Relaxed surfaces of TbK5Ag8F32 (P422)

Miller indices refer to the conventional cell with roughly a = 8.2 Å, c = 11.1 Å. A slab's termination, or an adsorbate's site, needn't be the most stable one. Unless it was free, the lattice is the bulk crystal's, which may come from another functional.

A (101) slab (16 Ag, 64 F, 10 K and 2 Tb atoms), relaxed in r2SCAN with the first 41 atoms held:
92
Lattice="8.0791 0 0 0 13.945 0 0 0 29.3615" pbc="T T F"
F 4.818 2.363 12.228
F 4.538 9.439 12.225
F 7.546 2.539 12.415
F 1.913 5.353 12.542
F 2.014 12.167 12.472
Ag 6.046 10.36 12.923
K 4.04 6.924 13.048
Ag 1.948 10.311 12.993
K 0 13.897 13.048
K 4.04 13.897 13.048
Ag 1.948 3.537 13.102
Ag 6.046 3.488 13.172
F 2.014 1.681 13.623
F 1.913 8.495 13.553
F 7.546 11.309 13.68
F 4.538 4.409 13.87
F 4.818 11.485 13.867
F 7.328 4.567 14.183
F 6.167 7.918 14.365
F 6.065 1.063 14.491
F 2.065 10.792 14.842
F 1.749 3.989 14.996
F 0.751 6.626 15.646
F 3.261 13.915 15.595
F 0.533 0.205 15.699
F 3.542 6.974 15.693
F 6.014 9.89 16.111
F 6.33 3.119 16.22
Ag 2.033 1.231 16.346
Tb 0 4.584 16.34
Ag 2.033 7.936 16.334
Ag 6.132 7.986 16.264
K 0 11.556 16.34
K 4.04 11.556 16.34
Ag 6.132 1.181 16.416
F 6.33 6.048 16.46
F 6.014 13.222 16.569
F 3.542 2.193 16.987
F 0.751 2.541 17.034
F 0.533 8.962 16.981
F 3.261 9.198 17.085
F 6.498 12.813 7.791
F 5.196 5.676 7.909
F 0.54 5.897 7.959
F 6.608 8.184 8.521
F 2.351 4.267 8.921
Ag 2.101 6.158 9.02
F 1.737 8.093 8.966
F 1.086 11.127 9.042
Ag 6.438 6.307 9.196
F 3.797 11.727 9.367
F 6.076 0.814 9.596
Ag 6.241 12.824 9.648
K 4.296 2.799 9.726
K 0.129 2.514 9.779
Tb 0.033 9.267 9.826
F 6.556 10.858 9.752
Ag 2.177 12.614 9.768
F 6.403 4.528 10.015
F 3.634 6.389 10.147
F 0.574 13.614 10.19
F 3.201 0.177 10.357
F 7.759 7.05 10.475
F 1.783 9.752 11.135
F 2.152 2.99 11.274
F 6.035 12.829 11.572
F 7.3 9.27 11.878
F 1.707 5.185 17.636
F 1.904 11.49 18.052
F 6.064 8.115 18.171
F 6.136 1.276 18.299
F 7.242 4.468 18.438
F 2.359 0.186 18.57
F 7.067 11.151 18.737
F 2.307 7.486 18.965
F 4.536 11.845 19.111
F 4.601 4.742 19.241
Ag 2.122 5.629 19.528
Ag 6.212 5.726 19.529
K 0.347 9.158 19.629
Ag 6.23 12.644 19.628
K 4.106 9.194 19.708
Ag 2.195 12.54 19.659
K 3.832 2.044 19.805
F 7.851 6.654 19.869
F 1.927 3.814 20.054
F 7.944 13.299 20.109
F 5.362 0.068 20.607
F 5.277 6.989 20.597
F 2.115 10.863 20.644
F 2.546 13.585 21.193
F 2.485 6.145 21.3

A (111) slab (24 Ag, 96 F, 15 K and 3 Tb atoms), relaxed in r2SCAN with the first 68 atoms held:
138
Lattice="11.4255 0 0 5.7128 12.7211 0 0 0 31.6844" pbc="T T F"
Ag 11.486 6.453 12.027
Ag 14.24 12.567 12.018
Ag 5.652 6.416 12.102
F 12.271 4.718 12.22
F 6.76 4.878 12.463
F 15.282 11.044 12.474
F 12.131 10.49 12.884
F 3.912 4.54 13.137
F 6.865 10.728 13.103
F 9.479 4.224 13.204
K 5.713 2.512 13.29
K 11.426 2.512 13.29
F 3.912 0.485 13.443
F 9.479 0.801 13.376
F 12.577 7.018 13.477
F 6.419 7.255 13.696
F 6.76 0.146 14.117
F 9.569 6.702 14.106
F 0.845 0.306 14.36
Ag 11.365 11.33 14.478
Ag 8.528 5.179 14.562
F 3.945 6.779 14.644
Ag 5.773 11.293 14.553
F 1.947 3.465 14.715
Ag 2.898 5.125 14.671
F 5.007 9.512 14.83
F 10.274 9.83 14.89
F 7.514 3.599 15.009
F 13.282 9.513 15.52
F 10.58 2.97 15.699
F 4.665 3.261 15.682
K 2.856 1.23 15.842
K 8.569 1.23 15.842
Tb 5.713 7.59 15.842
K 11.426 7.59 15.842
F 7.48 9.036 15.779
F 7.48 6.145 15.906
F 16.091 11.92 16.003
F 10.58 12.21 15.986
F 13.282 5.667 16.165
F 7.514 11.581 16.676
F 10.274 5.351 16.794
F 5.007 5.668 16.854
F 3.945 8.402 17.04
Ag 14.323 10.056 17.013
F 13.372 11.716 16.97
Ag 5.773 3.888 17.132
Ag 8.528 10.001 17.122
Ag 11.365 3.851 17.206
F 6.558 2.153 17.325
F 1.048 2.313 17.568
F 9.569 8.479 17.578
F 6.419 7.925 17.989
F 9.624 1.974 18.241
F 12.577 8.163 18.207
F 3.766 1.658 18.309
K 5.713 12.668 18.394
K 11.426 12.668 18.394
F 15.337 10.641 18.548
F 9.479 10.957 18.48
F 6.865 4.452 18.581
F 12.131 4.69 18.8
F 3.857 4.136 19.211
F 6.76 10.302 19.221
F 12.271 10.462 19.464
Ag 5.652 8.764 19.583
Ag 2.815 2.614 19.667
Ag 11.486 8.727 19.657
F 6.968 0.47 8.129
F 9.475 6.578 8.222
F 6.284 12.618 8.181
F 3.75 6.288 8.349
F 1.17 2.462 8.838
F 15.441 8.95 8.78
F 10.264 9.071 9.199
F 6.407 2.839 9.259
Ag 14.277 7.578 9.374
Ag 5.788 1.059 9.459
Ag 11.38 1.139 9.455
Ag 8.808 7.756 9.531
F 10.747 11.957 9.639
F 13.105 6.221 10.033
F 7.423 6.517 9.962
F 15.882 12.534 10.135
K 2.816 3.853 10.331
F 13.155 8.898 10.338
K 8.452 4.025 10.385
F 7.584 12.033 10.433
K 5.63 10.156 10.515
F 4.871 5.512 10.639
F 10.626 2.391 10.714
F 10.291 5.865 10.672
F 13.149 11.601 10.702
F 4.569 1.675 10.839
F 8.037 8.98 10.768
Tb 11.4 10.152 10.772
F 7.515 1.427 11.585
F 4.587 7.941 11.684
F 1.918 1.549 11.844
F 10.751 8.265 11.811
Ag 8.606 12.624 11.908
F 9.683 10.986 11.971
Ag 8.589 2.6 19.735
F 9.646 4.251 19.703
F 7.625 0.941 19.874
F 10.739 6.936 19.928
F 4.614 7.241 20.071
F 1.814 1.02 20.157
F 10.352 0.645 20.821
Tb 11.417 4.99 20.859
K 8.54 11.363 20.883
K 14.299 11.402 20.908
F 1.809 3.629 21.017
K 5.631 4.972 21.111
F 10.332 9.369 21.071
F 4.964 9.651 21.147
F 7.605 3.21 21.231
F 10.914 12.447 21.233
F 4.633 2.411 21.44
F 13.028 6.43 21.377
F 13.201 9.156 21.842
F 10.841 3.082 21.949
F 7.512 7.506 22.057
Ag 11.564 1.253 22.204
Ag 5.872 1.217 22.295
F 9.905 5.793 22.287
Ag 14.233 7.614 22.41
F 6.447 12.144 22.481
Ag 9.34 7.666 22.757
F 3.892 6.133 22.907
F 12.813 12.66 23.079
F 8.843 9.514 23.332
K 11.423 10.426 23.26
K 6.22 9.528 23.384
F 6.379 2.591 23.486
F 1.287 1.833 23.575
F 11.104 7.879 23.553
F 15.225 8.76 23.59
